Relaxed structures from a DFT study of a Si dangling bond (backed by two Si and one O) near the interface of HfSiO4 on Si(001)

They can include metastable forms and reference structures, such as a clean host or a free molecule. Learned potentials proposed many of the starting structures, and made any amorphous part.

A reaction's end (H5Hf19O88Si123, net moment 1 μB), relaxed in r2SCAN:
235
Lattice="10.8885 0 0 0 10.8885 0 -1.2979 0.0441 32.6726" pbc="T T T"
O 1.274 4.017 0.088
O 3.649 6.842 0.128
Si 5.495 10.07 0.087
O 9.243 1.485 0.185
Si 4.873 5.792 0.444
Si 0.302 5.296 0.463
Si 7.444 8.699 0.553
Si 10.338 0.382 0.704
Si 8.149 2.6 0.679
Si 2.613 7.981 0.71
Si 2.332 2.945 0.765
Si 9.389 4.269 1.742
Si 6.497 6.931 1.775
Si 3.908 9.623 1.82
Si 3.878 4.214 1.942
Si 9.157 9.634 1.896
Si 1.069 1.459 2.02
Si 6.643 1.516 2.084
Si 1.14 6.818 2.051
Si 7.934 5.57 3.096
Si 2.518 0.073 3.212
Si 10.576 8.249 3.216
Si 5.202 2.844 3.3
Si 10.621 2.898 3.286
Si 5.165 8.225 3.255
Si 7.913 0.074 3.378
Si 2.527 5.513 3.391
Si 3.822 1.447 4.617
Si 9.292 1.496 4.647
Si 6.615 4.223 4.572
Si 9.23 6.89 4.58
Si 1.121 9.601 4.558
Si 1.112 4.164 4.687
Si 3.86 6.912 4.691
Si 6.514 9.581 4.653
Si -0.212 0.099 5.946
Si 5.167 0.081 5.987
Si 2.464 2.779 6.008
Si 7.915 2.839 5.978
Si 5.247 5.543 5.985
Si 10.605 5.545 5.968
Si 7.895 8.229 5.988
Si 2.451 8.267 5.984
Si 6.549 1.455 7.313
Si 3.855 4.166 7.311
Si 1.086 6.896 7.321
Si 9.29 9.617 7.29
Si 1.112 1.423 7.375
Si 9.273 4.178 7.358
Si 6.563 6.883 7.392
Si 3.808 9.619 7.363
Si 7.912 0.074 8.649
Si 2.467 5.525 8.65
Si 2.462 0.073 8.745
Si -0.262 2.798 8.71
Si 5.199 2.808 8.678
Si 7.917 5.514 8.743
Si 5.173 8.247 8.72
Si -0.264 8.257 8.674
Si 9.236 1.423 10.043
Si 3.858 1.456 10.048
Si 1.132 4.17 10.036
Si 6.57 9.611 10.05
Si 6.534 4.143 10.082
Si 3.793 6.869 10.058
Si 9.283 6.906 10.059
Si 1.086 9.576 10.072
Si -0.301 0.049 11.388
Si 5.21 0.09 11.401
Si 7.867 2.746 11.434
Si 2.516 2.828 11.394
Si -0.231 5.538 11.384
Si 5.157 5.516 11.418
Si 2.439 8.212 11.445
Si 7.908 8.238 11.431
Si 1.125 1.42 12.634
Si 9.267 4.16 12.671
Si 3.852 9.602 12.726
Si 3.848 4.162 12.839
Si 1.087 6.849 12.84
Si 6.513 6.874 12.77
Si 9.25 9.6 12.814
Si 6.509 1.401 12.866
Si -0.211 2.793 13.93
Si 2.454 0.077 14.011
Si 7.864 5.437 14.048
Si 5.186 8.284 14.146
Si 2.48 5.509 14.213
Si -0.309 8.212 14.18
Si 7.866 10.901 14.224
Si 5.163 2.782 14.255
Si 9.341 1.486 15.297
Si 1.068 4.064 15.427
Si 9.097 6.855 15.439
Si 1.167 9.602 15.415
Si 3.676 1.409 15.517
Si 3.872 6.902 15.547
Si 6.615 4.108 15.583
Si 6.537 9.528 15.695
Si -0.115 0.23 16.619
Si -0.497 5.323 16.581
Si 5.632 5.906 16.719
Si 8.367 2.991 16.796
Si 2.748 8.543 16.824
Si 4.903 10.81 16.829
Si 2.026 2.475 16.901
Si 7.328 7.572 16.891
O 9.368 4.226 17.26
O 0.907 1.308 17.406
O 3.86 9.652 17.532
H 9.982 10.363 17.62
O 0.328 6.208 17.662
O 5.353 0.839 18.116
O 8.202 2.047 18.086
H 5.254 5.558 18.111
O 2.09 8.206 18.287
O 2.394 3.009 18.382
O 7.62 7.551 18.506
Hf 0.571 7.174 19.31
O 3.133 0.639 19.615
Si 4.766 0.996 19.61
O -0.34 0.444 19.832
O 9.896 8.557 19.77
Hf 8.813 1.714 19.947
Hf 3.185 9.408 19.881
Hf 1.498 2.091 19.962
O 9.8 5.879 19.993
O -0.141 3.248 20.127
O 4.131 7.722 20.139
O 5.073 2.435 20.246
O 4.312 5.03 20.247
O 7.485 0.375 20.289
O 1.919 6.234 20.315
O 1.252 9.214 20.326
O 8.296 3.631 20.424
Hf 8.23 7.277 20.364
Si -0.249 9.838 20.503
O 5.18 10.519 20.457
Si 9.689 4.378 20.698
Si 3.484 6.342 20.744
Si 4.214 3.606 21.012
O 2.673 3.158 21.091
O 7.6 8.979 21.269
Si 6.603 10.342 21.428
O 7.029 6.207 21.649
O 1.359 0.943 21.873
O 3.139 9.748 22.039
O 9.299 1.652 22.099
O -0.642 9.894 22.067
O 9.92 4.705 22.276
O 3.57 6.509 22.329
O 9.278 7.341 22.349
O 4.873 3.868 22.504
O 6.884 0.548 22.644
O 5.722 9.216 22.571
Si 2.637 0.285 22.699
O 3.812 1.334 22.904
Si 7.985 1.65 23.116
Si 9.636 6.004 23.211
Hf 7.328 7.986 23.189
Hf -0.214 0.396 23.305
Hf 6.52 5.027 23.323
Hf 4.106 8.169 23.271
O 7.29 3.083 23.369
O 5.711 6.944 23.877
O 8.226 5.875 24.049
O 2.072 7.951 24.032
O 1.815 10.885 24.082
Hf 4.56 2.647 24.195
O 0.037 6.124 24.152
O 8.871 0.981 24.346
O 7.808 9.123 24.66
Si 1.309 6.778 24.882
O -0.266 10.02 24.95
O 5.625 1.246 25.03
O 3.997 9.243 25.05
O 5.6 4.342 25.175
O 2.984 3.081 25.305
O 2.404 5.638 25.259
Hf 1.691 9.401 25.676
Hf 8.829 10.308 25.798
Si 2.493 4.332 26.215
O 0.865 7.666 26.159
Si 5.855 1.029 26.593
Si 4.528 9.187 26.574
O 7.409 0.659 26.919
O 1.031 4.192 26.932
O 5.631 8.055 26.93
O -1.066 1.13 26.95
O 5.031 10.63 27.088
Hf 5.678 4.345 27.214
O 1.215 10.581 27.232
O 5.54 2.412 27.332
O 3.123 8.947 27.345
O 8.956 9.165 27.41
O 3.547 4.524 27.461
O 7.602 4.621 27.728
Si 0.19 0.714 27.826
O 1.107 1.947 28.433
Si 5.77 7.57 28.502
O 5.175 6.058 28.579
Hf 8.375 1.061 28.684
Hf 0.585 4.033 28.786
O 9.554 3.155 28.902
O 7.337 7.636 28.916
Si 8.412 8.865 28.898
Si 8.627 4.545 28.979
O -0.946 5.563 29.031
O 3.448 0.704 29.138
O -0.629 0.238 29.178
O 4.843 8.497 29.413
Hf 3.195 9.583 29.435
O 7.761 10.239 29.448
Si 2.259 1.622 29.644
O 5.237 3.757 29.577
O 1.601 5.662 29.625
Hf 3.659 4.98 29.706
O 1.402 8.698 29.688
O 7.17 2.041 29.826
O 2.404 3.243 29.912
O 9.68 8.472 29.874
O 7.712 4.528 30.328
Hf 0.134 7.003 30.316
Si 6.543 3.373 30.459
O 1.471 0.681 30.708
Hf 0.141 10.072 30.768
O 3.461 9.61 31.408
O 3.966 5.378 31.587
O -0.953 6.131 31.713
H 6.708 8.253 31.934
O 6.112 3.209 32.004
O 0.493 8.42 32.007
O -1.128 10.754 32.048
H 1.766 2.308 32.352
H 4.571 0.669 32.592

A reaction's end (H5Hf19O88Si123, net moment 1 μB), relaxed in HSE06:
235
Lattice="10.8885 0 0 0 10.8885 0 -1.2979 0.0441 32.6726" pbc="T T T"
O 1.161 3.92 0.115
O 3.59 6.804 0.105
O 9.238 1.414 0.172
Si 4.824 5.761 0.439
Si 0.231 5.229 0.476
Si 5.621 10.227 0.47
Si 8.106 2.494 0.645
Si 10.315 0.309 0.715
Si 2.552 7.919 0.739
Si 7.416 8.633 0.655
Si 2.245 2.855 0.756
Si 6.483 1.219 1.777
Si 9.318 4.177 1.75
Si 6.438 6.854 1.815
Si 3.838 4.123 1.881
Si 3.841 9.516 1.875
Si 9.163 9.55 1.921
Si 1.02 1.375 2.05
Si 1.097 6.726 2.071
Si 5.181 2.668 3.145
Si 7.877 5.477 3.106
Si 10.549 8.161 3.241
Si 2.462 10.871 3.24
Si 7.843 0.018 3.304
Si 10.572 2.832 3.292
Si 5.118 8.136 3.296
Si 2.505 5.411 3.374
Si 6.547 4.071 4.5
Si 3.8 1.376 4.579
Si 9.217 1.417 4.613
Si 9.183 6.803 4.578
Si 1.073 9.515 4.579
Si 6.489 9.521 4.635
Si 1.079 4.088 4.679
Si 3.811 6.812 4.701
Si 10.607 0.025 5.922
Si 5.208 5.416 5.943
Si 5.134 0.014 5.965
Si 2.438 2.7 5.981
Si 7.865 2.76 5.958
Si 10.573 5.473 5.958
Si 2.415 8.185 5.989
Si 7.857 8.158 5.972
Si 1.069 1.347 7.336
Si 6.508 1.383 7.302
Si 3.815 4.084 7.299
Si 9.232 4.104 7.332
Si 1.045 6.824 7.319
Si 6.522 6.787 7.346
Si 3.779 9.55 7.344
Si 9.245 9.544 7.281
Si 2.437 5.457 8.634
Si 7.877 10.896 8.636
Si -0.292 2.73 8.679
Si 5.164 2.739 8.666
Si 7.886 5.448 8.716
Si -0.299 8.194 8.663
Si 5.146 8.168 8.685
Si 2.424 10.896 8.715
Si 3.817 1.392 10.027
Si 9.209 1.362 10.018
Si 1.099 4.103 10.011
Si 3.764 6.807 10.034
Si 9.247 6.843 10.039
Si 6.536 9.539 10.023
Si 6.504 4.083 10.06
Si 1.056 9.518 10.053
Si 5.18 0.028 11.37
Si 7.844 2.691 11.409
Si 2.487 2.774 11.375
Si -0.257 5.479 11.356
Si 5.135 5.464 11.395
Si 2.415 8.158 11.42
Si 7.881 8.183 11.41
Si -0.325 10.887 11.368
Si 1.097 1.373 12.618
Si 9.242 4.109 12.646
Si 3.828 9.55 12.703
Si 6.481 1.346 12.832
Si 3.826 4.116 12.814
Si 1.064 6.794 12.808
Si 6.489 6.825 12.751
Si 9.224 9.551 12.788
Si -0.237 2.753 13.912
Si 2.442 0.038 13.985
Si 7.851 5.396 14.024
Si -0.326 8.165 14.142
Si 5.166 8.242 14.124
Si 5.151 2.742 14.223
Si 2.467 5.471 14.188
Si 7.838 10.855 14.195
Si 9.305 1.444 15.272
Si 1.05 4.035 15.398
Si 9.083 6.819 15.412
Si 1.15 9.555 15.37
Si 3.666 1.379 15.486
Si 3.857 6.872 15.529
Si 6.604 4.071 15.555
Si 6.514 9.487 15.672
Si -0.134 0.185 16.564
Si -0.501 5.302 16.562
Si 5.626 5.875 16.688
Si 8.357 2.964 16.778
Si 2.735 8.53 16.802
Si 4.891 10.79 16.811
Si 2.003 2.435 16.859
Si 7.323 7.54 16.874
O 9.36 4.2 17.214
O 0.899 1.258 17.313
O 3.838 9.646 17.506
H 9.989 10.331 17.594
O 0.306 6.178 17.662
O 5.349 0.812 18.101
O 8.208 2.058 18.094
H 5.243 5.512 18.074
O 2.348 2.966 18.346
O 2.068 8.211 18.261
O 7.638 7.536 18.484
Hf 0.586 7.169 19.292
O 3.155 0.654 19.618
Si 4.786 1.007 19.599
O -0.323 0.457 19.825
O 9.919 8.566 19.764
Hf 3.196 9.427 19.879
Hf 8.834 1.735 19.951
Hf 1.525 2.115 19.984
O 9.814 5.894 20.008
O 4.152 7.744 20.055
O 5.089 2.459 20.214
O -0.115 3.268 20.153
O 7.502 0.406 20.306
O 4.343 5.062 20.251
O 1.954 6.265 20.305
O 1.272 9.229 20.318
O 8.331 3.65 20.45
Hf 8.244 7.301 20.354
Si -0.227 9.851 20.493
O 5.202 10.55 20.47
Si 9.718 4.399 20.722
Si 3.521 6.389 20.718
Si 4.252 3.633 21.001
O 2.713 3.188 21.081
O 7.594 8.997 21.264
Si 6.622 10.374 21.439
O 7.056 6.241 21.659
O 1.389 0.962 21.878
O 3.171 9.773 22.045
O 9.33 1.665 22.104
O -0.614 9.914 22.054
O 9.963 4.746 22.294
O 3.627 6.615 22.293
O 9.293 7.372 22.341
O 4.911 3.885 22.493
O 5.741 9.256 22.606
Si 2.665 0.305 22.704
O 6.92 0.572 22.658
O 3.825 1.364 22.926
Si 8.022 1.675 23.122
Si 9.663 6.05 23.215
Hf 7.351 8.015 23.189
Hf -0.184 0.402 23.305
Hf 6.56 5.049 23.322
Hf 4.138 8.211 23.334
O 7.334 3.111 23.37
O 5.742 6.975 23.891
O 8.255 5.91 24.048
O 2.099 8 24.037
O 1.842 10.904 24.082
Hf 4.577 2.688 24.199
O 0.047 6.207 24.172
O 8.911 1.006 24.35
O 7.861 9.139 24.661
Si 1.34 6.833 24.888
O 5.656 1.306 25.039
O -0.237 10.042 24.95
O 5.629 4.39 25.16
O 2.427 5.676 25.227
O 3.972 9.243 25.181
O 3.019 3.135 25.322
Hf 1.738 9.454 25.717
Hf 8.861 10.331 25.799
Si 2.527 4.395 26.211
O 0.952 7.703 26.194
Si 5.902 1.108 26.599
Si 4.519 9.295 26.709
O 7.437 0.678 26.928
O 1.076 4.264 26.937
O -1.06 1.184 26.976
O 5.653 8.198 27.068
O 5.035 10.76 27.127
Hf 5.714 4.436 27.205
O 1.233 10.705 27.169
O 5.631 2.51 27.313
O 3.591 4.62 27.445
O 8.997 9.192 27.412
O 3.156 9.108 27.54
O 7.628 4.728 27.731
Si 0.219 0.793 27.83
O 1.101 2.031 28.461
O 5.199 6.15 28.62
Si 5.816 7.655 28.612
Hf 8.417 1.099 28.684
Hf 0.591 4.12 28.781
O 9.564 3.224 28.885
Si 8.489 8.902 28.907
Si 8.642 4.609 28.983
O 7.398 7.69 28.98
O -0.932 5.621 29.069
O -0.571 0.276 29.183
O 3.439 0.848 29.172
O 7.85 10.273 29.47
O 5.247 3.826 29.568
O 1.611 5.759 29.634
O 4.929 8.549 29.598
Si 2.239 1.735 29.691
Hf 3.676 5.063 29.699
Hf 3.381 9.768 29.682
O 7.178 2.09 29.775
O -1.083 8.515 29.834
O 2.372 3.365 29.905
O 1.62 8.869 29.94
O 7.72 4.566 30.324
Si 6.556 3.41 30.429
Hf 0.157 7.028 30.42
O 1.455 0.834 30.785
Hf 0.198 10.146 30.788
O 3.973 5.409 31.587
O 3.834 10.237 31.594
O -0.948 6.091 31.741
H 3.987 2.245 31.881
O 6.148 3.192 31.969
H 6.558 8.276 31.965
H 3.289 2.2 32.148
O 0.428 8.421 32.062
O -1.114 10.718 32.073

A reaction's end (H5Hf19O88Si123, net moment 1 μB), relaxed in HSE06:
235
Lattice="10.8885 0 0 0 10.8885 0 -1.2979 0.0441 32.6726" pbc="T T T"
O 1.258 4.012 0.13
Si 5.499 10.072 0.126
O 9.249 1.481 0.216
O 3.646 6.844 0.154
Si 0.296 5.297 0.489
Si 4.866 5.791 0.457
Si 7.439 8.7 0.591
Si 10.34 0.377 0.732
Si 8.155 2.597 0.695
Si 2.607 7.98 0.726
Si 2.322 2.944 0.793
Si 9.387 4.268 1.762
Si 6.49 6.925 1.794
Si 3.903 9.616 1.84
Si 9.154 9.635 1.924
Si 1.066 1.456 2.048
Si 3.874 4.214 1.958
Si 6.646 1.514 2.101
Si 1.137 6.819 2.071
Si 7.931 5.568 3.111
Si 2.519 0.069 3.231
Si 10.573 8.248 3.236
Si 5.201 2.845 3.313
Si 10.617 2.898 3.304
Si 5.161 8.22 3.27
Si 7.912 0.075 3.4
Si 2.526 5.512 3.406
Si 3.824 1.447 4.628
Si 6.613 4.221 4.585
Si 9.226 6.887 4.593
Si 1.12 9.599 4.572
Si 9.291 1.496 4.664
Si 1.111 4.163 4.7
Si 3.858 6.91 4.706
Si 6.511 9.578 4.664
Si -0.211 0.099 5.955
Si 5.165 0.08 5.995
Si 2.463 2.777 6.015
Si 7.913 2.838 5.988
Si 5.247 5.542 5.994
Si 10.603 5.544 5.977
Si 7.893 8.228 5.996
Si 2.45 8.265 5.994
Si 6.547 1.453 7.318
Si 3.855 4.164 7.314
Si 1.084 6.895 7.327
Si 9.289 9.616 7.293
Si 1.113 1.421 7.38
Si 9.271 4.177 7.364
Si 6.562 6.882 7.398
Si 3.807 9.618 7.369
Si 7.913 0.072 8.649
Si 2.467 5.524 8.649
Si 2.461 0.072 8.747
Si -0.262 2.796 8.71
Si 5.198 2.807 8.678
Si 7.917 5.513 8.745
Si 5.173 8.247 8.721
Si -0.265 8.256 8.675
Si 9.236 1.421 10.039
Si 3.856 1.456 10.045
Si 1.133 4.168 10.031
Si 6.57 9.61 10.046
Si 6.533 4.141 10.08
Si 3.792 6.867 10.054
Si 9.283 6.906 10.056
Si 1.085 9.575 10.071
Si -0.302 0.048 11.382
Si 5.211 0.09 11.391
Si 7.866 2.743 11.428
Si 2.516 2.828 11.388
Si -0.23 5.536 11.373
Si 5.156 5.515 11.411
Si 2.439 8.21 11.438
Si 7.908 8.237 11.424
Si 1.125 1.419 12.624
Si 9.268 4.16 12.657
Si 3.855 9.602 12.713
Si 3.849 4.162 12.83
Si 1.088 6.845 12.827
Si 6.513 6.873 12.758
Si 9.248 9.599 12.803
Si 6.507 1.398 12.855
Si -0.213 2.793 13.915
Si 2.459 0.078 13.994
Si 7.865 5.436 14.03
Si 5.188 8.284 14.13
Si 5.165 2.782 14.241
Si 2.482 5.508 14.199
Si -0.308 8.208 14.159
Si 7.86 10.896 14.21
Si 9.334 1.483 15.275
Si 1.069 4.064 15.409
Si 9.096 6.854 15.417
Si 1.17 9.595 15.384
Si 3.68 1.41 15.5
Si 3.876 6.905 15.527
Si 6.621 4.107 15.563
Si 6.534 9.522 15.681
Si -0.115 0.223 16.578
Si -0.496 5.324 16.558
Si 5.638 5.907 16.692
Si 8.37 2.99 16.779
Si 2.749 8.547 16.803
Si 4.902 10.809 16.816
Si 2.02 2.466 16.876
Si 7.334 7.569 16.874
O 9.369 4.225 17.224
O 0.91 1.294 17.349
O 3.854 9.657 17.511
O 0.315 6.208 17.646
H 9.993 10.361 17.59
O 5.351 0.83 18.107
O 8.213 2.06 18.079
H 5.253 5.551 18.079
O 2.091 8.21 18.262
O 2.373 2.991 18.362
O 7.635 7.546 18.485
Hf 0.582 7.173 19.288
O 3.144 0.644 19.612
Si 4.774 0.997 19.602
O -0.341 0.442 19.819
O 9.909 8.553 19.76
Hf 8.817 1.717 19.94
Hf 3.192 9.412 19.867
Hf 1.513 2.101 19.967
O 9.812 5.879 19.99
O -0.132 3.247 20.132
O 4.135 7.726 20.102
O 5.077 2.44 20.231
O 4.328 5.038 20.242
O 7.484 0.385 20.288
O 1.937 6.24 20.287
Hf 8.24 7.28 20.35
O 1.26 9.217 20.303
O 8.314 3.635 20.422
Si -0.239 9.838 20.488
O 5.186 10.525 20.453
Si 9.703 4.381 20.696
Si 3.496 6.354 20.721
Si 4.23 3.614 21.003
O 2.691 3.17 21.082
O 7.598 8.979 21.255
Si 6.609 10.345 21.421
O 7.047 6.214 21.647
O 1.365 0.946 21.866
O 3.145 9.753 22.031
O -0.625 9.894 22.049
O 9.302 1.645 22.095
O 9.934 4.713 22.271
O 3.579 6.541 22.302
O 9.282 7.344 22.338
O 4.886 3.868 22.495
O 6.895 0.542 22.642
O 5.729 9.218 22.566
Si 2.638 0.285 22.692
O 3.802 1.339 22.912
Si 7.992 1.647 23.112
Si 9.643 6.011 23.201
Hf 7.335 7.986 23.176
Hf -0.212 0.391 23.294
Hf 6.536 5.025 23.316
Hf 4.116 8.176 23.277
O 7.301 3.08 23.361
O 5.72 6.941 23.86
O 8.237 5.877 24.038
O 2.084 7.946 24.04
O 0.04 6.136 24.142
O 1.81 10.879 24.068
Hf 4.553 2.657 24.192
O 8.879 0.979 24.339
O 7.829 9.11 24.653
Si 1.309 6.781 24.882
O -0.267 10.028 24.942
O 5.615 1.263 25.034
O 3.988 9.241 25.065
O 5.608 4.342 25.167
O 2.985 3.094 25.307
O 2.393 5.638 25.269
Hf 1.685 9.406 25.673
Hf 8.827 10.303 25.794
Si 2.492 4.335 26.222
O 0.862 7.671 26.152
Si 5.854 1.037 26.591
Si 4.513 9.202 26.59
O 7.401 0.647 26.915
O 1.039 4.186 26.944
O 5.608 8.066 26.946
O 9.804 1.127 26.964
O 5.022 10.646 27.086
Hf 5.681 4.352 27.21
O 1.191 10.588 27.218
O 5.56 2.421 27.333
O 3.11 8.977 27.361
O 8.951 9.169 27.415
O 3.553 4.526 27.462
O 7.602 4.629 27.733
Si 0.175 0.711 27.834
O 1.089 1.942 28.443
Si 5.756 7.57 28.51
O 5.172 6.054 28.581
Hf 8.365 1.056 28.683
Hf 0.576 4.03 28.791
O 9.545 3.155 28.899
O 7.323 7.647 28.917
Si 8.407 8.865 28.899
Si 8.621 4.541 28.983
O -0.95 5.554 29.048
O 3.427 0.699 29.149
O -0.64 0.236 29.186
O 4.823 8.479 29.426
Hf 3.191 9.583 29.468
O 7.761 10.237 29.453
O 5.237 3.759 29.596
O 1.591 5.653 29.638
Si 2.239 1.615 29.651
Hf 3.656 4.97 29.719
O 1.398 8.701 29.72
O 7.169 2.041 29.83
O 2.391 3.236 29.91
O 9.674 8.465 29.876
O 7.71 4.522 30.33
Hf 0.126 6.997 30.335
Si 6.546 3.368 30.468
O 1.454 0.678 30.715
Hf 0.122 10.068 30.78
O 3.484 9.638 31.431
O 3.948 5.375 31.6
O -0.948 6.124 31.737
O 6.128 3.2 32.014
H 6.703 8.262 31.971
O 0.486 8.417 32.023
O -1.126 10.747 32.081
H 1.741 2.31 32.368
H 4.577 0.674 32.658
